Relaxed structures: Fm-3m MgSe(100) on Pnma Sr2Si(010)

10 cells of MgSe(100) on 2 of Sr2Si(010), with [011] along [100]; the film is strained by +5.0% and −0.8% in the plane and −1.0% along its normal. The learned potential PET-MAD placed the film on the substrate, for up to three pairs of terminations. DFT then relaxed up to 6 Å on each side of the interface, with the rest of the substrate held and the rest of the film rigid, and the same atoms of each slab alone.

The interface (70 Mg, 70 Se, 36 Si and 72 Sr atoms), relaxed in r2SCAN+rVV10:
248
Lattice="8.0908 0 0 0 19.1197 0 0 0 53.76" pbc="T T F"
Sr 3.051 1.131 6.625
Sr 7.102 3.64 6.631
Sr 3.051 10.691 6.625
Sr 7.102 13.2 6.631
Si 6.085 0.848 7.228
Si 2.04 3.92 7.234
Si 6.085 10.408 7.228
Si 2.04 13.479 7.234
Sr 3.794 6.456 7.347
Sr 3.794 16.016 7.347
Sr 7.84 7.873 7.353
Sr 7.84 17.433 7.353
Sr 0.202 1.669 9.542
Sr 4.249 3.104 9.544
Si 6.105 5.738 9.471
Si 2.057 8.595 9.48
Sr 0.202 11.228 9.542
Sr 4.249 12.664 9.544
Si 6.105 15.298 9.471
Si 2.057 18.154 9.48
Sr 1.167 5.484 9.674
Sr 5.208 8.851 9.672
Sr 1.167 15.044 9.674
Sr 5.208 18.411 9.672
Sr 2.816 0.744 12.181
Si 6.04 0.981 12.181
Si 1.994 3.799 12.181
Sr 6.861 4.036 12.181
Sr 3.891 6.456 12.181
Sr 7.936 7.883 12.181
Sr 2.816 10.304 12.181
Si 6.04 10.541 12.181
Si 1.994 13.358 12.181
Sr 6.861 13.595 12.181
Sr 3.891 16.016 12.181
Sr 7.936 17.443 12.181
Sr 0.155 1.676 14.741
Sr 4.2 3.103 14.741
Sr 1.23 5.524 14.741
Si 6.096 5.761 14.741
Si 2.051 8.579 14.741
Sr 5.275 8.816 14.741
Sr 0.155 11.236 14.741
Sr 4.2 12.663 14.741
Sr 1.23 15.084 14.741
Si 6.096 15.321 14.741
Si 2.051 18.139 14.741
Sr 5.275 18.375 14.741
Sr 2.816 0.744 17.302
Si 6.04 0.981 17.302
Si 1.994 3.799 17.302
Sr 6.861 4.036 17.302
Sr 3.891 6.456 17.302
Sr 7.936 7.883 17.302
Sr 2.816 10.304 17.302
Si 6.04 10.541 17.302
Si 1.994 13.358 17.302
Sr 6.861 13.595 17.302
Sr 3.891 16.016 17.302
Sr 7.936 17.443 17.302
Sr 0.155 1.676 19.862
Sr 4.2 3.103 19.862
Sr 1.23 5.524 19.862
Si 6.096 5.761 19.862
Si 2.051 8.579 19.862
Sr 5.275 8.816 19.862
Sr 0.155 11.236 19.862
Sr 4.2 12.663 19.862
Sr 1.23 15.084 19.862
Si 6.096 15.321 19.862
Si 2.051 18.139 19.862
Sr 5.275 18.375 19.862
Sr 2.816 0.744 22.422
Si 6.04 0.981 22.422
Si 1.994 3.799 22.422
Sr 6.861 4.036 22.422
Sr 3.891 6.456 22.422
Sr 7.936 7.883 22.422
Sr 2.816 10.304 22.422
Si 6.04 10.541 22.422
Si 1.994 13.358 22.422
Sr 6.861 13.595 22.422
Sr 3.891 16.016 22.422
Sr 7.936 17.443 22.422
Sr 1.165 5.574 24.915
Sr 5.252 8.735 24.934
Sr 1.205 15.166 24.935
Sr 5.212 18.328 24.919
Sr 0.202 1.724 24.976
Sr 4.246 3.056 24.974
Sr 0.245 11.249 24.994
Sr 4.29 12.651 24.994
Si 6.076 5.703 25.107
Si 2.071 8.591 25.07
Si 6.115 15.309 25.07
Si 2.032 18.198 25.111
Si 5.989 1.094 27.145
Si 1.942 3.689 27.14
Si 6.096 10.488 27.22
Si 2.05 13.409 27.22
Sr 3.69 6.39 27.529
Sr 7.736 17.515 27.536
Sr 8.006 8.077 27.583
Sr 3.958 15.823 27.582
Sr 2.955 0.797 27.693
Sr 6.997 3.988 27.688
Sr 3.082 10.569 27.796
Sr 7.125 13.33 27.796
Mg 5.943 1.342 29.67
Mg 1.888 3.449 29.664
Se 2.471 8.281 29.667
Se 6.513 15.616 29.667
Mg 5.997 10.44 29.822
Mg 1.947 13.455 29.821
Se 3.691 0.459 30.763
Se 7.727 4.313 30.761
Se 3.657 4.848 30.769
Se 7.136 8.183 30.76
Se 3.729 11.739 30.822
Se 7.775 12.155 30.822
Se 3.087 15.707 30.761
Se 7.71 19.048 30.765
Mg 1.383 6.362 30.995
Mg 1.195 10.045 31.025
Mg 5.224 13.862 31.025
Mg 5.439 17.541 30.995
Mg 5.855 6.022 31.186
Mg 1.817 17.875 31.188
Mg 7.601 0.522 33.497
Mg 3.553 4.25 33.496
Mg 3.678 0.623 33.579
Se 1.597 2.358 33.575
Se 5.643 2.413 33.575
Mg 7.723 4.15 33.579
Se 1.488 6.299 33.569
Mg 7.456 8.175 33.608
Se 1.533 9.972 33.557
Se 5.548 10.061 33.641
Mg 3.532 11.902 33.552
Mg 7.577 11.99 33.551
Se 1.503 13.832 33.642
Se 5.577 13.919 33.556
Mg 3.411 15.717 33.609
Se 5.537 17.593 33.569
Se 5.51 6.246 33.669
Mg 3.603 8.182 33.744
Mg 7.648 15.709 33.744
Se 1.465 17.646 33.67
Se 3.543 0.475 36.302
Se 7.589 0.475 36.302
Mg 1.521 2.387 36.302
Mg 5.566 2.387 36.302
Se 3.543 4.299 36.302
Se 7.589 4.299 36.302
Mg 1.521 6.211 36.302
Mg 5.566 6.211 36.302
Se 3.543 8.123 36.302
Se 7.589 8.123 36.302
Mg 1.521 10.035 36.302
Mg 5.566 10.035 36.302
Se 3.543 11.947 36.302
Se 7.589 11.947 36.302
Mg 1.521 13.859 36.302
Mg 5.566 13.859 36.302
Se 3.543 15.771 36.302
Se 7.589 15.771 36.302
Mg 1.521 17.683 36.302
Mg 5.566 17.683 36.302
Mg 3.543 0.475 38.999
Mg 7.589 0.475 38.999
Se 1.521 2.387 38.999
Se 5.566 2.387 38.999
Mg 3.543 4.299 38.999
Mg 7.589 4.299 38.999
Se 1.521 6.211 38.999
Se 5.566 6.211 38.999
Mg 3.543 8.123 38.999
Mg 7.589 8.123 38.999
Se 1.521 10.035 38.999
Se 5.566 10.035 38.999
Mg 3.543 11.947 38.999
Mg 7.589 11.947 38.999
Se 1.521 13.859 38.999
Se 5.566 13.859 38.999
Mg 3.543 15.771 38.999
Mg 7.589 15.771 38.999
Se 1.521 17.683 38.999
Se 5.566 17.683 38.999
Se 3.543 0.475 41.697
Se 7.589 0.475 41.697
Mg 1.521 2.387 41.697
Mg 5.566 2.387 41.697
Se 3.543 4.299 41.697
Se 7.589 4.299 41.697
Mg 1.521 6.211 41.697
Mg 5.566 6.211 41.697
Se 3.543 8.123 41.697
Se 7.589 8.123 41.697
Mg 1.521 10.035 41.697
Mg 5.566 10.035 41.697
Se 3.543 11.947 41.697
Se 7.589 11.947 41.697
Mg 1.521 13.859 41.697
Mg 5.566 13.859 41.697
Se 3.543 15.771 41.697
Se 7.589 15.771 41.697
Mg 1.521 17.683 41.697
Mg 5.566 17.683 41.697
Se 1.52 2.383 44.356
Se 5.565 2.383 44.356
Se 1.52 6.207 44.356
Se 5.565 6.207 44.356
Se 1.52 10.031 44.356
Se 5.565 10.031 44.356
Se 1.52 13.855 44.356
Se 5.565 13.855 44.356
Se 1.52 17.679 44.356
Se 5.565 17.679 44.356
Mg 3.548 0.477 44.452
Mg 7.594 0.477 44.452
Mg 3.548 4.301 44.452
Mg 7.594 4.301 44.452
Mg 3.548 8.124 44.452
Mg 7.594 8.124 44.452
Mg 3.548 11.948 44.452
Mg 7.594 11.948 44.452
Mg 3.548 15.772 44.452
Mg 7.594 15.772 44.452
Mg 1.526 2.386 46.96
Mg 5.572 2.386 46.96
Mg 1.526 6.21 46.96
Mg 5.572 6.21 46.96
Mg 1.526 10.034 46.96
Mg 5.572 10.034 46.96
Mg 1.526 13.858 46.96
Mg 5.572 13.858 46.96
Mg 1.526 17.681 46.96
Mg 5.572 17.681 46.96
Se 3.548 0.469 47.162
Se 7.594 0.469 47.162
Se 3.548 4.293 47.162
Se 7.594 4.293 47.162
Se 3.548 8.117 47.162
Se 7.594 8.117 47.162
Se 3.548 11.941 47.162
Se 7.594 11.941 47.162
Se 3.548 15.765 47.162
Se 7.594 15.765 47.162

The strained slab of Fm-3m MgSe(100) alone (70 Mg and 70 Se atoms), relaxed in r2SCAN+rVV10:
140
Lattice="8.0908 0 0 0 19.1197 0 0 0 30.24" pbc="T T F"
Se 3.543 0.472 6.939
Se 7.588 0.472 6.939
Se 3.543 4.296 6.939
Se 7.588 4.296 6.939
Se 3.543 8.12 6.939
Se 7.588 8.12 6.939
Se 3.543 11.944 6.939
Se 7.588 11.944 6.939
Se 3.543 15.768 6.939
Se 7.588 15.768 6.939
Mg 1.52 2.384 7.16
Mg 5.566 2.384 7.16
Mg 1.52 6.208 7.16
Mg 5.566 6.208 7.16
Mg 1.52 10.032 7.16
Mg 5.566 10.032 7.16
Mg 1.52 13.856 7.16
Mg 5.566 13.856 7.16
Mg 1.52 17.68 7.16
Mg 5.566 17.68 7.16
Mg 3.545 0.472 9.666
Mg 7.59 0.472 9.666
Mg 3.545 4.296 9.666
Mg 7.59 4.296 9.666
Mg 3.545 8.12 9.666
Mg 7.59 8.12 9.666
Mg 3.545 11.944 9.666
Mg 7.59 11.944 9.666
Mg 3.545 15.768 9.666
Mg 7.59 15.768 9.666
Se 1.522 2.384 9.752
Se 5.567 2.384 9.752
Se 1.522 6.208 9.752
Se 5.567 6.208 9.752
Se 1.522 10.032 9.752
Se 5.567 10.032 9.752
Se 1.522 13.856 9.752
Se 5.567 13.856 9.752
Se 1.522 17.68 9.752
Se 5.567 17.68 9.752
Se 3.546 0.473 12.422
Se 7.591 0.473 12.422
Mg 1.523 2.385 12.422
Mg 5.569 2.385 12.422
Se 3.546 4.297 12.422
Se 7.591 4.297 12.422
Mg 1.523 6.209 12.422
Mg 5.569 6.209 12.422
Se 3.546 8.121 12.422
Se 7.591 8.121 12.422
Mg 1.523 10.033 12.422
Mg 5.569 10.033 12.422
Se 3.546 11.945 12.422
Se 7.591 11.945 12.422
Mg 1.523 13.857 12.422
Mg 5.569 13.857 12.422
Se 3.546 15.768 12.422
Se 7.591 15.768 12.422
Mg 1.523 17.68 12.422
Mg 5.569 17.68 12.422
Mg 3.546 0.473 15.12
Mg 7.591 0.473 15.12
Se 1.523 2.385 15.12
Se 5.569 2.385 15.12
Mg 3.546 4.297 15.12
Mg 7.591 4.297 15.12
Se 1.523 6.209 15.12
Se 5.569 6.209 15.12
Mg 3.546 8.121 15.12
Mg 7.591 8.121 15.12
Se 1.523 10.033 15.12
Se 5.569 10.033 15.12
Mg 3.546 11.945 15.12
Mg 7.591 11.945 15.12
Se 1.523 13.857 15.12
Se 5.569 13.857 15.12
Mg 3.546 15.768 15.12
Mg 7.591 15.768 15.12
Se 1.523 17.68 15.12
Se 5.569 17.68 15.12
Se 3.546 0.473 17.818
Se 7.591 0.473 17.818
Mg 1.523 2.385 17.818
Mg 5.569 2.385 17.818
Se 3.546 4.297 17.818
Se 7.591 4.297 17.818
Mg 1.523 6.209 17.818
Mg 5.569 6.209 17.818
Se 3.546 8.121 17.818
Se 7.591 8.121 17.818
Mg 1.523 10.033 17.818
Mg 5.569 10.033 17.818
Se 3.546 11.945 17.818
Se 7.591 11.945 17.818
Mg 1.523 13.857 17.818
Mg 5.569 13.857 17.818
Se 3.546 15.768 17.818
Se 7.591 15.768 17.818
Mg 1.523 17.68 17.818
Mg 5.569 17.68 17.818
Se 1.522 2.381 20.477
Se 5.567 2.381 20.477
Se 1.522 6.205 20.477
Se 5.567 6.205 20.477
Se 1.522 10.029 20.477
Se 5.567 10.029 20.477
Se 1.522 13.853 20.477
Se 5.567 13.853 20.477
Se 1.522 17.677 20.477
Se 5.567 17.677 20.477
Mg 3.551 0.474 20.573
Mg 7.596 0.474 20.573
Mg 3.551 4.298 20.573
Mg 7.596 4.298 20.573
Mg 3.551 8.122 20.573
Mg 7.596 8.122 20.573
Mg 3.551 11.946 20.573
Mg 7.596 11.946 20.573
Mg 3.551 15.77 20.573
Mg 7.596 15.77 20.573
Mg 1.529 2.384 23.081
Mg 5.574 2.384 23.081
Mg 1.529 6.208 23.081
Mg 5.574 6.208 23.081
Mg 1.529 10.031 23.081
Mg 5.574 10.031 23.081
Mg 1.529 13.855 23.081
Mg 5.574 13.855 23.081
Mg 1.529 17.679 23.081
Mg 5.574 17.679 23.081
Se 3.551 0.467 23.282
Se 7.596 0.467 23.282
Se 3.551 4.291 23.282
Se 7.596 4.291 23.282
Se 3.551 8.115 23.282
Se 7.596 8.115 23.282
Se 3.551 11.939 23.282
Se 7.596 11.939 23.282
Se 3.551 15.763 23.282
Se 7.596 15.763 23.282
